Relaxed structures: I4/mcm Zr2Si(101) on Fd-3m LaRh2(100)

4 cells of Zr2Si(101) on 4 of LaRh2(100), with [1-1-1] along [011]; the film is strained by +3.5% and +0.3% in the plane and −0.8% along its normal. The learned potential PET-MAD placed the film on the substrate, for up to three pairs of terminations. DFT then relaxed up to 6 Å on each side of the interface, with the rest of the substrate held and the rest of the film rigid, and the same atoms of each slab alone.

The strained slab of I4/mcm Zr2Si(101) alone (24 Si and 48 Zr atoms), relaxed in r2SCAN+rVV10:
72
Lattice="5.3938 0 0 0 21.5752 0 0 0 24" pbc="T T F"
Zr 3.458 2.913 6.644
Zr 2.109 8.306 6.644
Zr 0.761 13.7 6.644
Zr 4.806 19.094 6.644
Si 3.446 0.016 6.868
Si 2.098 5.41 6.868
Si 0.75 10.804 6.868
Si 4.795 16.197 6.868
Zr 0.734 0.755 7.339
Zr 4.779 6.149 7.339
Zr 3.431 11.543 7.339
Zr 2.082 16.936 7.339
Zr 0.652 3.538 8.487
Zr 4.697 8.931 8.487
Zr 3.348 14.325 8.487
Zr 2 19.719 8.487
Si 3.348 4.395 8.93
Si 1.999 9.789 8.93
Si 0.651 15.183 8.93
Si 4.696 20.576 8.93
Zr 3.286 1.524 9.281
Zr 1.937 6.918 9.282
Zr 0.589 12.312 9.281
Zr 4.634 17.706 9.281
Zr 0.702 0.798 10.604
Zr 4.747 6.192 10.604
Zr 3.398 11.586 10.604
Zr 2.05 16.979 10.604
Si 4.693 3.325 10.972
Si 3.345 8.718 10.972
Si 1.996 14.112 10.972
Si 0.648 19.506 10.972
Zr 1.992 4.117 11.372
Zr 0.643 9.51 11.372
Zr 4.689 14.904 11.372
Zr 3.34 20.298 11.372
Zr 3.307 1.467 12.627
Zr 1.958 6.861 12.627
Zr 0.61 12.255 12.627
Zr 4.655 17.649 12.627
Si 0.602 2.259 13.022
Si 4.647 7.653 13.022
Si 3.299 13.047 13.022
Si 1.95 18.441 13.022
Zr 4.598 4.782 13.394
Zr 3.249 10.175 13.394
Zr 1.901 15.569 13.394
Zr 0.552 20.963 13.394
Zr 1.995 4.075 14.714
Zr 0.646 9.469 14.714
Zr 4.692 14.863 14.714
Zr 3.343 20.257 14.714
Si 1.931 1.203 15.069
Si 0.583 6.597 15.069
Si 4.628 11.991 15.069
Si 3.279 17.385 15.069
Zr 4.619 2.038 15.486
Zr 3.271 7.432 15.486
Zr 1.922 12.825 15.486
Zr 0.574 18.219 15.486
Zr 4.544 4.843 16.655
Zr 3.195 10.237 16.655
Zr 1.847 15.631 16.655
Zr 0.498 21.025 16.655
Si 3.169 0.166 17.142
Si 1.821 5.56 17.142
Si 0.472 10.954 17.142
Si 4.518 16.348 17.142
Zr 1.855 2.695 17.352
Zr 0.507 8.089 17.352
Zr 4.552 13.483 17.352
Zr 3.204 18.877 17.352

The interface (28 La, 56 Rh, 24 Si and 48 Zr atoms), relaxed in r2SCAN+rVV10:
156
Lattice="5.3938 0 0 0 21.5752 0 0 0 38.4" pbc="T T F"
Rh 2.76 0.984 6.935
Rh 2.76 6.378 6.935
Rh 2.76 11.772 6.935
Rh 2.76 17.166 6.935
La 5.363 0.094 7.226
La 5.363 5.488 7.226
La 5.363 10.882 7.226
La 5.363 16.275 7.226
Rh 1.351 2.643 8.466
Rh 4.039 2.663 8.487
Rh 1.351 8.037 8.466
Rh 4.039 8.057 8.487
Rh 1.351 13.43 8.466
Rh 4.039 13.451 8.487
Rh 1.351 18.824 8.466
Rh 4.039 18.845 8.487
La 2.682 5.227 9.363
La 2.682 10.621 9.363
La 2.682 16.015 9.363
La 2.682 21.409 9.363
Rh 5.39 1.339 10.292
Rh 0.004 4.075 10.276
Rh 5.39 6.732 10.292
Rh 0.004 9.469 10.276
Rh 5.39 12.126 10.292
Rh 0.004 14.863 10.276
Rh 5.39 17.52 10.292
Rh 0.004 20.257 10.276
La 2.693 2.604 11.264
La 2.693 7.997 11.264
La 2.693 13.391 11.264
La 2.693 18.785 11.264
Rh 1.348 0 12.231
Rh 4.045 0 12.231
Rh 1.348 5.394 12.231
Rh 4.045 5.394 12.231
Rh 1.348 10.788 12.231
Rh 4.045 10.788 12.231
Rh 1.348 16.181 12.231
Rh 4.045 16.181 12.231
La 0 2.697 13.185
La 0 8.091 13.185
La 0 13.484 13.185
La 0 18.878 13.185
Rh 2.697 1.348 14.138
Rh 2.697 4.045 14.138
Rh 2.697 6.742 14.138
Rh 2.697 9.439 14.138
Rh 2.697 12.136 14.138
Rh 2.697 14.833 14.138
Rh 2.697 17.53 14.138
Rh 2.697 20.227 14.138
La 0.084 0.103 14.981
La 0.037 10.772 14.971
La 5.377 5.436 15.058
La 5.209 16.212 15.051
Rh 1.154 13.519 15.905
Rh 4.247 18.885 15.87
Rh 4.234 2.701 15.965
Rh 1.349 8.043 16.075
Rh 4.07 8.121 16.11
Rh 1.499 2.665 16.163
Rh 3.837 13.48 16.152
Rh 1.536 18.803 16.183
La 2.655 5.346 16.946
La 2.803 10.861 16.913
La 2.812 21.272 16.962
La 2.26 15.986 17.146
Rh 0.207 20.737 17.577
Rh 0.153 4.28 17.9
Rh 0.133 9.702 17.917
Rh 4.847 15.274 18.024
Rh 0.001 6.925 18.258
La 0.165 12.652 18.375
La 4.404 18.183 18.454
Rh 0.509 1.698 18.602
La 3.242 2.476 18.559
La 2.708 8.046 18.688
Rh 2.837 13.448 19.022
Rh 1.608 18.792 18.994
Rh 3.797 5.219 19.951
Rh 2.517 10.759 19.974
Rh 1.281 15.988 20.057
Rh 5.137 21.178 20.121
Zr 1.153 4.56 20.404
Zr 5.309 9.904 20.55
Zr 4.004 15.281 20.624
Zr 2.626 20.646 20.655
Si 5.25 7.099 20.759
Si 1.284 1.601 20.906
Si 3.973 12.43 21.031
Si 2.644 17.785 21.023
Zr 1.308 13.169 21.404
Zr 4.039 2.212 21.463
Zr 5.385 18.51 21.462
Zr 2.573 7.689 21.552
Zr 3.904 5.072 22.608
Zr 2.576 10.508 22.674
Zr 1.266 15.908 22.736
Zr 5.315 21.276 22.754
Si 2.593 0.464 23.121
Si 1.192 5.839 23.06
Si 5.269 11.284 23.068
Si 3.956 16.67 23.123
Zr 1.147 2.997 23.372
Zr 5.202 8.391 23.394
Zr 3.863 13.794 23.471
Zr 2.518 19.171 23.481
Zr 3.951 2.331 24.725
Zr 2.594 7.712 24.721
Zr 1.253 13.113 24.741
Zr 5.312 18.504 24.762
Si 2.527 4.826 25.087
Si 1.189 10.22 25.116
Si 5.247 15.625 25.14
Si 3.891 21.017 25.147
Zr 1.204 0.248 25.546
Zr 5.231 5.63 25.505
Zr 3.891 11.033 25.523
Zr 2.557 16.428 25.552
Zr 1.165 2.982 26.778
Zr 5.21 8.376 26.778
Zr 3.862 13.77 26.778
Zr 2.514 19.164 26.778
Si 3.854 3.774 27.172
Si 2.506 9.168 27.172
Si 1.157 14.562 27.172
Si 5.202 19.955 27.172
Zr 3.804 0.903 27.544
Zr 2.456 6.297 27.544
Zr 1.108 11.69 27.544
Zr 5.153 17.084 27.544
Zr 1.202 0.197 28.864
Zr 5.247 5.59 28.864
Zr 3.898 10.984 28.864
Zr 2.55 16.378 28.864
Si 5.183 2.718 29.219
Si 3.834 8.112 29.219
Si 2.486 13.506 29.219
Si 1.137 18.9 29.219
Zr 2.478 3.553 29.637
Zr 1.129 8.947 29.637
Zr 5.174 14.34 29.637
Zr 3.826 19.734 29.637
Zr 3.75 0.964 30.805
Zr 2.402 6.358 30.805
Zr 1.054 11.752 30.805
Zr 5.099 17.146 30.805
Si 1.027 1.681 31.293
Si 5.073 7.075 31.293
Si 3.724 12.469 31.293
Si 2.376 17.862 31.293
Zr 5.107 4.21 31.502
Zr 3.759 9.604 31.502
Zr 2.41 14.998 31.502
Zr 1.062 20.392 31.502

The interface (28 La, 56 Rh, 24 Si and 48 Zr atoms), relaxed in r2SCAN+rVV10:
156
Lattice="5.3938 0 0 0 21.5752 0 0 0 38.4" pbc="T T F"
Rh 2.698 1.316 7.065
Rh 2.697 4.061 7.06
Rh 2.698 6.709 7.065
Rh 2.697 9.455 7.06
Rh 2.698 12.103 7.065
Rh 2.697 14.849 7.06
Rh 2.698 17.497 7.065
Rh 2.697 20.243 7.06
La 5.386 0.004 7.442
La 5.386 5.398 7.442
La 5.386 10.791 7.442
La 5.386 16.185 7.442
Rh 1.292 2.694 8.769
Rh 4.101 2.695 8.771
Rh 1.292 8.088 8.769
Rh 4.101 8.089 8.771
Rh 1.292 13.481 8.769
Rh 4.101 13.483 8.771
Rh 1.292 18.875 8.769
Rh 4.101 18.877 8.771
La 2.692 5.391 9.657
La 2.692 10.785 9.657
La 2.692 16.179 9.657
La 2.692 21.572 9.657
Rh 5.391 1.316 10.638
Rh 0 4.071 10.641
Rh 5.391 6.71 10.638
Rh 0 9.465 10.641
Rh 5.391 12.104 10.638
Rh 0 14.859 10.641
Rh 5.391 17.497 10.638
Rh 0 20.253 10.641
La 2.695 2.696 11.562
La 2.695 8.09 11.562
La 2.695 13.483 11.562
La 2.695 18.877 11.562
Rh 1.348 0 12.574
Rh 4.045 0 12.574
Rh 1.348 5.394 12.574
Rh 4.045 5.394 12.574
Rh 1.348 10.788 12.574
Rh 4.045 10.788 12.574
Rh 1.348 16.181 12.574
Rh 4.045 16.181 12.574
La 0 2.697 13.527
La 0 8.091 13.527
La 0 13.484 13.527
La 0 18.878 13.527
Rh 2.665 1.375 14.503
Rh 2.676 4.069 14.504
Rh 2.615 6.763 14.47
Rh 2.67 9.465 14.504
Rh 2.713 12.15 14.476
Rh 2.803 14.838 14.471
Rh 2.784 17.566 14.456
Rh 2.739 20.253 14.509
La 0.046 0.003 15.384
La 5.296 5.386 15.378
La 0.084 10.777 15.415
La 0.221 16.15 15.366
Rh 1.089 8.117 16.313
Rh 4.29 13.423 16.277
Rh 1.241 2.774 16.403
Rh 3.798 8.077 16.437
Rh 1.566 13.595 16.421
Rh 1.461 18.858 16.432
Rh 4.224 18.967 16.416
Rh 3.975 2.704 16.45
La 2.962 16.414 17.098
La 2.773 0.065 17.223
La 2.587 5.515 17.257
La 2.873 10.994 17.495
Rh 5.389 1.26 18.394
Rh 4.986 6.695 18.448
Rh 4.983 9.539 18.409
Rh 5.165 4.075 18.517
Rh 0.626 12.052 18.502
Rh 0.158 17.331 18.488
Rh 0.291 20.173 18.505
Rh 1.54 14.854 18.766
La 2.383 2.818 18.961
La 1.773 8.208 18.971
La 4.318 14.055 18.973
La 3.039 19.024 19.039
Si 3.667 5.217 20.447
Si 4.553 21.354 20.426
Zr 5.011 2.541 20.65
Zr 4.125 7.995 20.588
Zr 1.968 13.137 20.705
Zr 0.575 18.674 20.686
Si 0.736 15.859 20.815
Si 2.368 10.352 21.02
Zr 5.017 11.076 21.067
Zr 1.9 0.265 21.201
Zr 0.94 5.658 21.164
Zr 3.467 16.503 21.323
Zr 2.262 3.091 22.522
Zr 3.511 19.327 22.528
Zr 1.003 8.464 22.589
Zr 4.865 13.896 22.553
Si 4.989 3.921 22.996
Si 3.688 9.348 22.953
Si 2.176 14.689 22.984
Si 0.846 20.066 23.038
Zr 4.815 1.008 23.244
Zr 3.59 6.428 23.217
Zr 0.792 17.19 23.32
Zr 2.201 11.793 23.369
Zr 2.242 0.369 24.578
Zr 0.984 5.759 24.574
Zr 4.996 11.15 24.628
Zr 3.573 16.539 24.595
Si 0.845 2.874 24.94
Si 4.949 8.253 24.987
Si 3.548 13.667 24.993
Si 2.169 19.061 24.97
Zr 3.545 3.678 25.358
Zr 2.246 9.061 25.362
Zr 0.842 14.461 25.397
Zr 4.856 19.868 25.394
Zr 4.887 1.018 26.634
Zr 3.538 6.412 26.634
Zr 2.19 11.806 26.634
Zr 0.841 17.2 26.634
Si 2.182 1.81 27.029
Si 0.833 7.204 27.029
Si 4.879 12.597 27.029
Si 3.53 17.991 27.029
Zr 0.784 4.332 27.401
Zr 4.829 9.726 27.401
Zr 3.481 15.12 27.401
Zr 2.132 20.514 27.401
Zr 3.575 3.626 28.721
Zr 2.226 9.02 28.721
Zr 0.878 14.414 28.721
Zr 4.923 19.808 28.721
Si 3.511 0.754 29.075
Si 2.162 6.148 29.075
Si 0.814 11.542 29.075
Si 4.859 16.935 29.075
Zr 0.805 1.588 29.493
Zr 4.851 6.982 29.493
Zr 3.502 12.376 29.493
Zr 2.154 17.77 29.493
Zr 0.73 4.394 30.661
Zr 4.775 9.788 30.661
Zr 3.427 15.182 30.661
Zr 2.078 20.575 30.661
Si 3.4 5.111 31.149
Si 2.052 10.504 31.149
Si 0.704 15.898 31.149
Si 4.749 21.292 31.149
Zr 3.435 2.246 31.358
Zr 2.087 7.64 31.358
Zr 0.738 13.034 31.358
Zr 4.783 18.427 31.358
